Relaxed point defects in Ca4HfTiO8 (Pnnm)

Each is one defect in a periodic cell, named by the atoms that it adds and removes. Nearby atoms may have rearranged, and its site needn't be the most stable one. Unless it was free, the lattice is the bulk crystal's, which may come from another functional.

Ca in place of one Ti atom (Ca33Hf8O64Ti7, charge -2), relaxed in r2SCAN:
112
Lattice="0 9.6908 -6.4074 0 -9.6908 -6.4074 -11.3639 0 -6.4074" pbc="T T T"
O -9.943 0.425 -17.865
O -10.512 -2.089 -16.021
O -9.288 2.94 -16.02
O -6.912 -0.456 -14.478
Ca -10.953 -6.59 -14.412
Ca -8.936 -1.743 -14.413
O -4.405 0.449 -14.444
Ca -8.112 1.745 -14.419
Ca -10.976 3.108 -14.4
O -9.788 5.273 -14.384
O -9.772 -4.435 -14.343
O -9.942 0.424 -14.175
O -10.616 7.774 -12.854
O -9.222 -6.635 -12.827
Ti -8.524 -4.854 -12.829
O -7.788 -3.05 -12.809
O -10.615 -1.915 -12.78
O -4.913 -1.88 -12.82
Hf -5.682 -0.001 -12.816
O -6.451 1.878 -12.815
O -9.222 3.056 -12.807
Ti -8.524 4.836 -12.807
O -1.421 -0.425 -11.459
O -7.247 4.413 -11.25
O -9.771 5.256 -11.291
O -4.117 5.276 -11.251
Ca -8.113 -7.945 -11.215
Ca -10.976 -6.586 -11.233
Ca -5.272 -6.594 -11.227
O -7.244 -5.291 -11.243
O -9.788 -4.418 -11.25
O -4.121 -4.402 -11.244
Ca -6.093 -3.099 -11.226
Ca -8.941 -1.746 -11.199
Ca -3.252 -1.746 -11.215
O -6.961 -0.451 -11.191
O -4.452 0.454 -11.156
Ca -8.14 1.717 -11.206
Ca -2.429 1.741 -11.221
Ca -10.952 3.102 -11.22
Ca -5.288 3.096 -11.229
Ca -6.076 6.594 -11.226
Ca -8.937 7.948 -11.22
O -10.092 0.435 -11.102
O -6.387 -7.899 -9.614
O -3.607 -6.719 -9.613
Hf -8.521 -4.86 -9.613
Hf -2.844 -4.832 -9.614
O -7.758 -2.973 -9.613
O -2.076 -2.941 -9.614
O -10.641 -1.832 -9.613
O -4.978 -1.794 -9.613
Ti -5.681 0.007 -9.612
Ca 0 0 -9.613
O -6.439 1.792 -9.614
O -0.854 2.088 -9.612
O -9.276 2.979 -9.612
O -3.662 2.972 -9.614
Hf -2.837 4.819 -9.614
Hf -8.527 4.872 -9.613
O -7.702 6.718 -9.613
O -4.926 7.897 -9.613
Ti -5.683 9.682 -9.613
O -10.091 0.435 -8.124
O -4.452 0.454 -8.071
Ca -2.424 -7.948 -8.028
Ca -5.271 -6.594 -8.001
O -7.244 -5.292 -7.983
O -1.576 -5.274 -7.977
O -4.121 -4.402 -7.984
Ca -6.093 -3.099 -8
Ca -0.389 -3.106 -7.993
Ca -8.941 -1.746 -8.028
Ca -3.252 -1.748 -8.011
O -6.96 -0.451 -8.036
Ca -8.139 1.717 -8.021
Ca -2.428 1.741 -8.006
Ca -5.289 3.095 -8
O -7.247 4.413 -7.976
O -4.117 5.276 -7.977
Ca -6.076 6.593 -7.998
Ca -0.413 6.587 -8.007
Ca -3.224 7.972 -8.021
O -1.592 4.434 -7.936
O -1.421 -0.426 -7.767
O -0.749 -7.778 -6.446
O -3.577 -6.643 -6.417
Ti -2.839 -4.838 -6.399
O -2.142 -3.058 -6.4
O -7.788 -3.049 -6.416
O -4.914 -1.881 -6.406
Hf -5.682 -0.001 -6.409
Hf 0 -0.001 -6.382
O -6.451 1.878 -6.412
O -0.748 1.914 -6.373
O -3.577 3.047 -6.403
Ti -2.84 4.852 -6.421
O -2.143 6.633 -6.419
O -1.592 -5.258 -4.884
Ca -0.412 -3.103 -4.813
Ca -3.225 -1.718 -4.798
O -4.403 0.45 -4.784
Ca -2.423 1.745 -4.792
O -1.576 4.416 -4.842
Ca -0.389 6.582 -4.827
O -6.913 -0.456 -4.749
O -1.272 -0.436 -4.695
O -2.089 -2.98 -3.206
Ti 0 -0.001 -3.207
O -0.724 1.831 -3.205
O -1.273 -0.436 -1.716
Hf 0.001 -0.002 -0.031

Ca in place of one Ti atom (Ca33Hf8O64Ti7, charge -1, atomic moments summing to 0.9 μB), loosely relaxed in r2SCAN:
112
Lattice="0 9.6908 -6.4074 0 -9.6908 -6.4074 -11.3639 0 -6.4074" pbc="T T T"
O -9.951 0.423 -17.841
O -10.508 -2.065 -16.021
O -9.314 2.942 -16.02
O -6.913 -0.45 -14.478
Ca -10.955 -6.594 -14.42
O -9.776 -4.414 -14.364
Ca -8.902 -1.732 -14.379
O -4.405 0.451 -14.445
Ca -8.109 1.755 -14.419
Ca -10.957 3.133 -14.366
O -9.788 5.278 -14.376
O -9.95 0.423 -14.201
O -9.227 -6.626 -12.837
Ti -8.516 -4.846 -12.826
O -7.785 -3.048 -12.807
O -10.613 -1.911 -12.79
O -4.91 -1.88 -12.822
Hf -5.682 -0.001 -12.816
O -6.454 1.878 -12.813
O -9.225 3.065 -12.797
Ti -8.516 4.845 -12.809
O -10.615 7.778 -12.845
O -1.414 -0.424 -11.433
Ca -10.957 -6.56 -11.267
O -9.787 -4.413 -11.258
Ca -2.462 1.731 -11.254
O -7.244 4.417 -11.253
O -9.774 5.277 -11.27
O -4.121 5.272 -11.253
Ca -8.903 7.959 -11.256
Ca -8.11 -7.935 -11.216
Ca -5.277 -6.595 -11.228
O -7.253 -5.29 -11.247
O -4.112 -4.403 -11.247
Ca -6.087 -3.097 -11.226
Ca -3.255 -1.756 -11.216
Ca -8.938 -1.746 -11.191
O -6.961 -0.453 -11.19
O -4.451 0.449 -11.156
Ca -8.139 1.712 -11.202
Ca -10.952 3.099 -11.212
Ca -5.29 3.091 -11.227
Ca -6.074 6.599 -11.225
O -10.096 0.434 -11.111
O -6.394 -7.895 -9.614
O -3.608 -6.715 -9.614
Hf -8.526 -4.858 -9.613
Hf -2.839 -4.834 -9.614
O -7.756 -2.978 -9.613
O -2.05 -2.944 -9.614
O -10.641 -1.829 -9.613
O -4.971 -1.798 -9.613
Ti -5.681 0.001 -9.612
Ca 0 -0.001 -9.613
O -6.433 1.789 -9.614
O -0.856 2.063 -9.613
O -9.276 2.976 -9.612
O -3.633 2.958 -9.613
Hf -2.857 4.837 -9.614
Hf -8.507 4.853 -9.613
O -7.732 6.732 -9.613
O -4.931 7.9 -9.613
O -10.097 0.434 -8.116
O -4.45 0.449 -8.071
Ca -2.427 -7.947 -8.035
Ca -5.277 -6.596 -8
O -7.252 -5.29 -7.98
O -1.578 -5.279 -7.969
O -4.111 -4.403 -7.98
Ca -6.088 -3.097 -7.999
Ca -0.408 -3.133 -7.959
Ca -3.255 -1.758 -8.01
Ca -8.939 -1.746 -8.034
O -6.96 -0.454 -8.037
Ca -8.139 1.712 -8.024
Ca -2.461 1.73 -7.971
Ca -5.29 3.09 -8.002
O -7.243 4.417 -7.973
O -1.59 4.413 -7.957
O -4.121 5.272 -7.974
Ca -6.074 6.598 -7.999
Ca -0.412 6.591 -8.014
Ca -3.225 7.977 -8.024
O -1.414 -0.425 -7.793
O -0.751 -7.781 -6.437
O -3.579 -6.645 -6.42
Ti -2.848 -4.848 -6.402
O -2.138 -3.067 -6.389
O -7.785 -3.047 -6.419
O -4.911 -1.88 -6.405
Hf -5.682 -0.001 -6.409
Hf 0 0 -6.38
O -6.454 1.878 -6.415
O -0.749 1.912 -6.381
O -3.579 3.045 -6.4
Ti -2.848 4.844 -6.419
O -2.139 6.624 -6.429
O -1.589 -5.278 -4.863
O -1.577 4.411 -4.851
Ca -0.408 6.556 -4.861
Ca -0.41 -3.099 -4.806
Ca -3.226 -1.714 -4.795
O -4.404 0.452 -4.783
Ca -2.425 1.745 -4.785
O -6.914 -0.45 -4.749
O -1.267 -0.436 -4.703
O -2.088 -2.977 -3.207
Ti -5.683 -0.002 -3.205
Ti 0 -0.001 -3.207
O -0.724 1.827 -3.206
O -1.267 -0.436 -1.709
Hf -0.001 -0.002 -0.032

Hf in place of one O atom (Ca32Hf9O63Ti8, charge +2), relaxed in r2SCAN:
112
Lattice="0 9.6908 -6.4074 0 -9.6908 -6.4074 -11.3639 0 -6.4074" pbc="T T T"
O -10.661 -1.498 -16.075
Hf -10.35 0.585 -16.035
O -9.472 2.739 -16.038
Ca -10.933 -6.608 -14.463
O -6.907 -0.421 -14.502
O -4.373 0.457 -14.452
O -9.748 -4.379 -14.418
Ca -8.859 -1.799 -14.383
Ca -7.961 1.883 -14.38
O -9.814 5.256 -14.417
Ca -10.993 3.236 -14.316
O -9.785 0.458 -14.15
O -9.243 -6.614 -12.868
Ti -8.459 -4.877 -12.87
O -4.943 -1.901 -12.863
O -7.784 -3.065 -12.812
O -10.597 -1.887 -12.831
Hf -5.658 0.002 -12.843
O -6.388 1.9 -12.803
O -9.242 3.078 -12.799
Ti -8.459 4.815 -12.807
O -10.585 7.835 -12.83
Hf -11.351 -0.002 -12.729
O -1.491 -0.465 -11.48
Ca -10.998 -6.455 -11.359
Ca -7.973 -7.824 -11.287
O -7.288 -5.355 -11.254
O -4.052 -4.337 -11.264
Ca -3.362 -1.879 -11.286
Ca -2.465 1.783 -11.278
O -7.229 4.416 -11.291
O -4.106 5.277 -11.289
Ca -8.845 7.869 -11.281
Ca -5.216 -6.567 -11.241
O -9.819 -4.432 -11.239
Ca -6.116 -3.118 -11.238
Ca -8.917 -1.745 -11.21
O -6.947 -0.457 -11.209
O -4.413 0.415 -11.17
Ca -8.107 1.695 -11.22
Ca -10.936 3.097 -11.208
Ca -5.272 3.093 -11.23
O -9.747 5.319 -11.25
Ca -6.049 6.594 -11.23
O -10.091 0.441 -11.144
O -6.341 -7.853 -9.635
O -3.546 -6.65 -9.637
Hf -8.582 -4.854 -9.634
Hf -2.756 -4.819 -9.626
O -7.792 -3.038 -9.628
O -1.909 -2.788 -9.626
O -10.617 -1.799 -9.624
O -4.994 -1.842 -9.633
Ti -1.164 -0.639 -9.615
Ti -11.348 0.006 -9.635
Ti -5.651 -0.004 -9.64
O -0.746 1.551 -9.646
O -6.405 1.784 -9.632
O -9.25 2.96 -9.632
O -3.586 2.962 -9.63
Hf -8.497 4.837 -9.632
Hf -2.846 4.859 -9.622
O -7.737 6.727 -9.624
O -4.924 7.904 -9.632
Ca -2.427 -7.929 -8.056
O -6.946 -0.457 -8.059
O -4.411 0.414 -8.097
O -10.103 0.454 -8.111
Ca -5.214 -6.566 -8.026
O -7.288 -5.36 -8.005
O -1.517 -5.251 -8.012
O -4.056 -4.341 -8.006
Ca -6.114 -3.121 -8.027
Ca -3.367 -1.888 -7.974
Ca -8.912 -1.727 -8.041
Ca -8.111 1.694 -8.04
Ca -2.464 1.784 -7.984
Ca -5.271 3.093 -8.032
O -7.23 4.413 -7.965
O -1.582 4.401 -8.007
O -4.104 5.279 -7.973
Ca -6.054 6.595 -8.03
Ca -0.397 6.608 -8.05
Ca -3.234 7.99 -8.044
Ca -0.353 -3.187 -7.933
O -1.503 -0.468 -7.767
O -7.776 -3.073 -6.455
O -6.39 1.897 -6.459
O -2.088 6.63 -6.46
O -0.739 -7.802 -6.438
O -3.549 -6.621 -6.446
Ti -2.86 -4.817 -6.385
O -2.095 -3.069 -6.396
O -4.943 -1.902 -6.398
Hf -5.658 0.001 -6.437
O -0.727 1.89 -6.426
O -3.545 3.071 -6.411
Ti -2.851 4.874 -6.444
O -1.592 -5.29 -4.853
O -1.521 4.45 -4.854
Ca -0.347 6.53 -4.913
Ca -0.403 -3.077 -4.801
Ca -3.226 -1.693 -4.812
O -6.902 -0.429 -4.766
O -4.378 0.458 -4.81
Ca -2.419 1.75 -4.81
O -1.24 -0.44 -4.747
O -2.081 -2.954 -3.222
Ti -5.691 -0.004 -3.236
O -0.72 1.809 -3.228
O -1.249 -0.439 -1.715
Hf -0.025 -0.004 -0.137

Hf in place of one O atom (Ca32Hf9O63Ti8, charge +4), loosely relaxed in r2SCAN:
112
Lattice="0 9.6908 -6.4074 0 -9.6908 -6.4074 -11.3639 0 -6.4074" pbc="T T T"
O -9.565 0.323 -17.923
Hf -10.26 0.586 -16.056
O -10.637 -1.547 -16.003
O -9.431 2.756 -16.033
O -6.809 -0.422 -14.483
Ca -10.897 -6.601 -14.449
O -9.696 -4.348 -14.391
Ca -8.837 -1.802 -14.358
O -4.269 0.47 -14.398
Ca -7.936 1.872 -14.365
O -9.753 5.243 -14.36
Ca -10.945 3.204 -14.306
O -9.75 0.445 -14.136
Ti -8.473 -4.819 -12.95
O -9.235 -6.568 -12.861
Ti -8.445 4.809 -12.884
O -7.739 -3.05 -12.787
O -10.575 -1.895 -12.814
O -4.906 -1.897 -12.844
Hf -5.675 -0.03 -12.759
O -6.35 1.88 -12.801
O -9.207 3.081 -12.774
O -10.627 7.756 -12.848
Hf -11.323 -0.008 -12.725
O -1.463 -0.487 -11.462
Ca -7.993 -7.635 -11.31
Ca -10.99 -6.417 -11.317
O -4.034 -4.379 -11.255
Ca -3.33 -1.897 -11.266
Ca -2.425 1.767 -11.268
O -7.188 4.389 -11.259
O -4.071 5.261 -11.277
Ca -9.028 7.669 -11.271
Ca -5.189 -6.606 -11.215
O -7.238 -5.36 -11.19
O -9.808 -4.399 -11.203
Ca -6.077 -3.187 -11.219
Ca -8.918 -1.769 -11.193
O -6.931 -0.454 -11.174
O -4.4 0.407 -11.154
Ca -8.095 1.735 -11.203
Ca -10.917 3.096 -11.185
Ca -5.234 3.067 -11.213
O -9.752 5.332 -11.202
Ca -6.004 6.478 -11.232
O -10.062 0.428 -11.122
O -6.366 -7.965 -9.665
Hf -8.55 -4.831 -9.661
Ti -5.667 -0.033 -9.71
Hf -8.447 4.827 -9.674
O -7.704 6.761 -9.656
O -3.541 -6.689 -9.6
Hf -2.749 -4.846 -9.586
O -7.76 -3.018 -9.607
O -1.903 -2.821 -9.616
O -10.599 -1.808 -9.6
O -4.966 -1.834 -9.622
Ti -1.091 -0.64 -9.618
Ti -11.313 -0.002 -9.625
O -0.679 1.542 -9.644
O -6.373 1.757 -9.6
O -3.561 2.948 -9.622
O -9.218 2.969 -9.608
Hf -2.824 4.844 -9.584
O -4.942 7.96 -9.642
Ti -5.392 -9.592 -9.393
O -10.055 0.426 -8.099
O -4.265 0.425 -8.131
Ca -2.319 -7.885 -8.007
Ca -5.188 -6.511 -7.987
O -7.257 -5.354 -7.971
O -1.494 -5.278 -7.996
O -4.05 -4.342 -8.005
Ca -6.093 -3.086 -8.01
Ca -3.308 -1.938 -7.968
Ca -8.891 -1.732 -8.015
O -6.864 -0.46 -8.03
Ca -8.095 1.683 -8.021
Ca -2.375 1.83 -7.986
Ca -5.251 3.139 -8.027
O -1.551 4.358 -8.003
O -4.093 5.271 -7.969
Ca -6.028 6.622 -8.026
Ca -0.367 6.565 -8.049
Ca -3.149 7.935 -7.996
Ca -0.327 -3.181 -7.931
O -7.205 4.439 -7.95
O -1.457 -0.477 -7.773
Hf -5.439 0.082 -6.636
Hf -11.31 -0.024 -6.52
O -2.082 6.583 -6.451
O -0.651 -7.814 -6.38
O -3.521 -6.633 -6.431
O -7.744 -3.059 -6.409
O -2.082 -3.075 -6.386
O -4.967 -1.851 -6.352
O -6.392 1.837 -6.427
O -0.688 1.887 -6.403
O -3.551 3.027 -6.405
Ti -2.841 4.837 -6.397
Ti -2.811 -4.837 -6.337
O -1.537 4.4 -4.852
Ca -0.402 6.462 -4.909
O -1.571 -5.287 -4.848
Ca -0.395 -3.056 -4.787
Ca -3.21 -1.719 -4.797
O -4.469 0.443 -4.768
Ca -2.377 1.745 -4.795
O -1.222 -0.443 -4.728
O -2.074 -2.961 -3.204
O -0.679 1.806 -3.211
O -1.21 -0.423 -1.669

Hf in place of one O atom (Ca32Hf9O63Ti8, charge +6), loosely relaxed in r2SCAN:
112
Lattice="0 9.6908 -6.4074 0 -9.6908 -6.4074 -11.3639 0 -6.4074" pbc="T T T"
O -10.079 -0.864 -16.311
O -9.22 2.444 -16.1
Hf -8.522 0.443 -15.867
O -7.179 -0.349 -14.568
O -4.442 0.461 -14.458
Ca -10.984 -6.677 -14.424
O -9.777 -4.313 -14.398
Ca -10.949 3.007 -14.383
O -9.805 5.146 -14.423
Ca -8.99 -2.02 -14.34
O -9.835 0.543 -14.188
Ca -7.934 2.289 -14.095
O -9.309 -6.594 -12.876
Ti -8.588 -4.796 -12.882
O -4.977 -1.884 -12.853
O -7.801 -3.062 -12.782
O -10.642 -1.919 -12.828
Hf -11.268 0.013 -12.79
O -3.571 3.038 -12.814
Ti -8.615 4.901 -12.765
O -10.617 7.806 -12.828
Hf -5.708 -0.018 -12.722
O -6.357 1.887 -12.73
O -9.325 3.123 -12.685
Ca -7.844 -7.438 -11.491
Ca -8.888 7.659 -11.37
Ca -11.002 -6.526 -11.251
O -7.283 4.397 -11.27
O -4.102 5.263 -11.25
O -9.775 5.391 -11.252
Ca -5.173 -6.528 -11.238
O -7.245 -5.284 -11.239
O -9.809 -4.468 -11.217
O -4.069 -4.378 -11.243
Ca -6.075 -3.14 -11.229
Ca -3.294 -1.831 -11.218
Ca -8.94 -1.749 -11.194
O -6.967 -0.453 -11.157
O -1.257 -0.515 -11.165
O -4.422 0.378 -11.195
Ca -2.495 1.759 -11.238
Ca -11.025 3.106 -11.187
Ca -5.275 3.111 -11.193
Ca -6.048 6.483 -11.237
O -10.103 0.409 -11.126
Ca -8.141 1.715 -11.15
O -6.561 -7.959 -9.564
O -3.602 -6.733 -9.62
Hf -8.5 -4.781 -9.627
Hf -2.815 -4.849 -9.606
O -7.786 -2.987 -9.616
O -1.956 -2.96 -9.593
O -10.655 -1.806 -9.597
O -4.974 -1.816 -9.617
Ti -0.398 -0.054 -9.597
Ti -5.697 -0.024 -9.629
O -0.705 1.723 -9.644
O -6.399 1.773 -9.611
O -3.591 2.934 -9.614
O -9.319 2.963 -9.609
Hf -8.474 4.787 -9.621
Hf -2.827 4.82 -9.603
O -7.763 6.705 -9.627
O -5.068 7.955 -9.631
Ti -5.466 -9.592 -9.54
O -6.959 -0.435 -8.08
Ca -8.137 1.711 -8.057
Ca -2.434 -7.897 -8.021
Ca -5.199 -6.537 -7.995
O -7.25 -5.316 -8.029
O -1.568 -5.345 -7.958
O -4.08 -4.391 -7.981
Ca -6.069 -3.138 -8.021
Ca -3.293 -1.822 -7.999
Ca -8.932 -1.681 -8.049
O -1.25 -0.516 -8.048
O -10.154 0.427 -8.026
O -4.39 0.375 -8.024
Ca -2.49 1.787 -7.981
Ca -5.272 3.164 -8.043
O -1.566 4.343 -7.973
O -7.293 4.411 -7.951
O -4.092 5.304 -7.985
Ca -6.086 6.548 -8.011
Ca -0.389 6.485 -8.043
Ca -3.286 7.835 -8.027
Ca -0.497 -3.272 -7.87
O -7.767 -3.104 -6.505
Hf -5.68 0.018 -6.535
O -6.314 1.922 -6.525
Ti -2.861 -4.864 -6.363
O -2.151 -3.066 -6.378
O -4.995 -1.869 -6.355
O -0.777 1.829 -6.419
O -3.558 3.058 -6.406
Ti -2.813 4.825 -6.419
O -2.097 6.636 -6.439
O -0.714 -7.907 -6.332
O -1.586 -5.315 -4.859
O -1.566 4.414 -4.865
Ca -0.463 6.525 -4.898
Ca -0.427 -3.101 -4.79
Ca -3.267 -1.776 -4.791
O -1.258 -0.464 -4.78
O -7.611 -0.124 -4.774
Ca -2.443 1.709 -4.806
O -4.527 0.467 -4.738
Ti -0.039 -0.032 -3.339
O -2.085 -2.986 -3.209
O -0.753 1.753 -3.213
O -1.412 -0.462 -1.7
Hf -0.179 -0.117 -0.266

Hf in place of one O atom (Ca32Hf9O63Ti8, charge +3, atomic moments summing to 0.5 μB), relaxed in r2SCAN:
112
Lattice="0 9.6908 -6.4074 0 -9.6908 -6.4074 -11.3639 0 -6.4074" pbc="T T T"
O -10.602 -1.46 -16.122
O -9.468 2.724 -16.061
Hf -10.309 0.601 -16.014
Ca -10.929 -6.63 -14.455
O -6.93 -0.407 -14.503
O -4.393 0.454 -14.467
O -9.743 -4.4 -14.409
Ca -8.852 -1.807 -14.384
Ca -7.952 1.898 -14.374
O -9.816 5.255 -14.423
Ca -10.991 3.229 -14.321
O -9.807 0.473 -14.151
Ti -8.461 -4.886 -12.875
O -4.951 -1.9 -12.862
O -9.247 -6.645 -12.839
O -7.784 -3.084 -12.812
O -10.597 -1.88 -12.845
Hf -5.668 0 -12.839
O -6.384 1.902 -12.801
O -9.246 3.073 -12.798
Ti -8.451 4.803 -12.806
O -10.565 7.871 -12.81
O -1.489 -0.464 -11.463
Ca -7.928 -7.773 -11.278
Ca -11.015 -6.415 -11.345
O -7.29 -5.359 -11.25
O -4.039 -4.331 -11.264
Ca -3.36 -1.877 -11.287
Ca -2.463 1.78 -11.268
O -7.231 4.399 -11.293
O -4.108 5.272 -11.289
Ca -8.824 7.808 -11.282
Ca -5.204 -6.554 -11.243
O -9.821 -4.419 -11.235
Ca -6.109 -3.118 -11.237
Ca -8.914 -1.76 -11.218
O -6.955 -0.457 -11.209
O -4.415 0.416 -11.17
Ca -8.097 1.701 -11.22
Ca -10.942 3.104 -11.209
Ca -5.261 3.082 -11.226
O -9.739 5.324 -11.243
Ca -6.043 6.569 -11.231
O -10.096 0.441 -11.147
Ti -11.308 0.026 -9.69
O -0.706 1.555 -9.655
O -6.335 -7.839 -9.628
O -3.543 -6.644 -9.636
Hf -8.581 -4.841 -9.633
Hf -2.749 -4.823 -9.622
O -7.789 -3.034 -9.629
O -1.883 -2.762 -9.619
O -10.619 -1.784 -9.621
O -4.987 -1.835 -9.632
Ti -1.125 -0.649 -9.61
Ti -5.648 -0.001 -9.638
O -6.4 1.785 -9.631
O -9.257 2.946 -9.633
O -3.574 2.96 -9.627
Hf -8.495 4.818 -9.632
Hf -2.843 4.861 -9.618
O -7.734 6.708 -9.618
O -4.955 7.909 -9.641
Ca -2.443 -7.918 -8.056
O -6.958 -0.451 -8.054
O -4.418 0.417 -8.09
O -10.123 0.456 -8.095
Ca -0.398 6.595 -8.057
Ca -3.263 7.965 -8.051
Ca -5.215 -6.554 -8.02
O -7.295 -5.363 -8.003
O -1.512 -5.263 -8.014
O -4.048 -4.335 -8.007
Ca -6.108 -3.117 -8.028
Ca -3.37 -1.882 -7.967
Ca -8.91 -1.73 -8.045
Ca -8.098 1.701 -8.045
Ca -2.461 1.784 -7.988
Ca -5.26 3.088 -8.032
O -7.236 4.394 -7.957
O -1.575 4.406 -8.012
O -4.1 5.285 -7.969
Ca -6.056 6.581 -8.026
Ca -0.353 -3.22 -7.918
O -1.508 -0.464 -7.772
O -7.769 -3.085 -6.461
O -6.382 1.907 -6.461
O -2.077 6.637 -6.462
O -0.714 -7.822 -6.409
O -3.541 -6.622 -6.444
Ti -2.87 -4.812 -6.378
O -2.097 -3.064 -6.396
O -4.955 -1.897 -6.389
Hf -5.675 0.002 -6.432
O -0.73 1.885 -6.424
O -3.533 3.077 -6.409
Ti -2.849 4.88 -6.443
Hf -0.014 -0.009 -6.338
O -1.598 -5.279 -4.853
Ca -0.343 6.522 -4.918
Ca -0.412 -3.062 -4.799
Ca -3.239 -1.691 -4.807
O -6.971 -0.385 -4.768
O -4.397 0.455 -4.801
Ca -2.427 1.746 -4.81
O -1.515 4.458 -4.849
O -1.234 -0.444 -4.745
O -2.085 -2.951 -3.223
Ti -5.695 0.009 -3.223
O -0.721 1.798 -3.227
O -1.308 -0.45 -1.726
Hf -0.127 -0.044 -0.227

Hf in place of one O atom (Ca32Hf9O63Ti8, charge +5, atomic moments summing to 0.9 μB), loosely relaxed in r2SCAN:
112
Lattice="0 9.6908 -6.4074 0 -9.6908 -6.4074 -11.3639 0 -6.4074" pbc="T T T"
O -9.569 0.357 -17.892
Hf -10.258 0.681 -16.052
O -10.651 -1.454 -16.005
O -9.457 2.664 -16.036
Ca -10.892 -6.621 -14.451
O -6.818 -0.409 -14.48
O -9.688 -4.346 -14.393
Ca -8.831 -1.771 -14.372
O -4.278 0.475 -14.41
O -9.755 5.243 -14.371
Ca -7.909 1.885 -14.342
Ca -10.949 3.24 -14.264
O -9.75 0.472 -14.158
Ti -8.461 -4.813 -12.962
O -9.228 -6.562 -12.863
O -4.916 -1.9 -12.857
Ti -8.438 4.814 -12.877
O -7.748 -3.043 -12.791
O -10.563 -1.889 -12.821
Hf -5.672 -0.029 -12.764
O -6.339 1.885 -12.788
O -9.202 3.086 -12.767
O -10.618 7.765 -12.849
Hf -11.32 -0.014 -12.716
Ca -10.992 -6.374 -11.36
O -1.462 -0.521 -11.446
Ca -7.96 -7.617 -11.33
O -4.022 -4.375 -11.253
Ca -3.352 -1.914 -11.287
Ca -2.438 1.727 -11.255
O -7.191 4.394 -11.267
O -4.073 5.262 -11.277
Ca -9.024 7.695 -11.263
Ca -5.185 -6.61 -11.215
O -7.24 -5.354 -11.178
O -9.815 -4.394 -11.179
Ca -6.074 -3.187 -11.231
Ca -8.912 -1.754 -11.193
O -6.924 -0.455 -11.172
O -4.398 0.389 -11.157
Ca -8.088 1.734 -11.194
Ca -10.911 3.086 -11.183
Ca -5.228 3.07 -11.204
O -9.747 5.343 -11.196
Ca -6.014 6.486 -11.23
O -10.063 0.434 -11.131
O -6.374 -7.958 -9.663
Hf -8.544 -4.808 -9.658
Ti -5.665 -0.038 -9.706
Hf -8.445 4.837 -9.677
O -7.714 6.77 -9.653
O -3.539 -6.687 -9.596
Hf -2.749 -4.866 -9.585
O -7.757 -3.015 -9.611
O -1.872 -2.753 -9.614
O -10.594 -1.799 -9.601
O -4.964 -1.843 -9.624
Ti -1.121 -0.773 -9.609
Ti -11.314 -0.002 -9.628
O -0.683 1.433 -9.648
O -6.362 1.758 -9.6
O -3.548 2.944 -9.621
O -9.214 2.976 -9.608
Hf -2.823 4.841 -9.578
O -4.95 7.96 -9.644
Ti -5.407 -9.595 -9.404
O -10.057 0.436 -8.093
O -4.265 0.41 -8.115
Ca -0.369 6.576 -8.057
Ca -2.319 -7.895 -8.004
Ca -5.189 -6.504 -7.979
O -7.264 -5.35 -7.977
O -1.482 -5.278 -8.012
O -4.043 -4.339 -8.014
Ca -6.095 -3.079 -8.004
Ca -8.885 -1.713 -8.021
O -6.861 -0.463 -8.031
Ca -8.084 1.679 -8.032
Ca -2.38 1.798 -7.996
Ca -5.246 3.138 -8.028
O -7.203 4.444 -7.951
O -1.552 4.355 -8.014
O -4.092 5.268 -7.965
Ca -6.031 6.625 -8.034
Ca -3.16 7.938 -8.008
Ca -0.322 -3.214 -7.893
Ca -3.337 -1.96 -7.939
O -1.464 -0.51 -7.784
Hf -5.443 0.08 -6.627
Hf -11.316 -0.029 -6.541
O -2.088 6.577 -6.463
O -0.657 -7.827 -6.363
O -3.513 -6.636 -6.429
O -7.756 -3.053 -6.412
O -2.085 -3.082 -6.379
O -6.38 1.845 -6.44
O -0.693 1.875 -6.411
O -3.541 3.021 -6.405
Ti -2.849 4.831 -6.402
Ti -2.823 -4.84 -6.321
O -4.977 -1.854 -6.34
Ca -0.396 6.44 -4.947
O -1.581 -5.285 -4.846
Ca -0.399 -3.04 -4.783
Ca -3.217 -1.713 -4.79
O -4.469 0.452 -4.766
Ca -2.378 1.734 -4.794
O -1.53 4.402 -4.846
O -1.218 -0.45 -4.73
O -2.079 -2.962 -3.206
O -0.68 1.8 -3.213
O -1.214 -0.429 -1.673
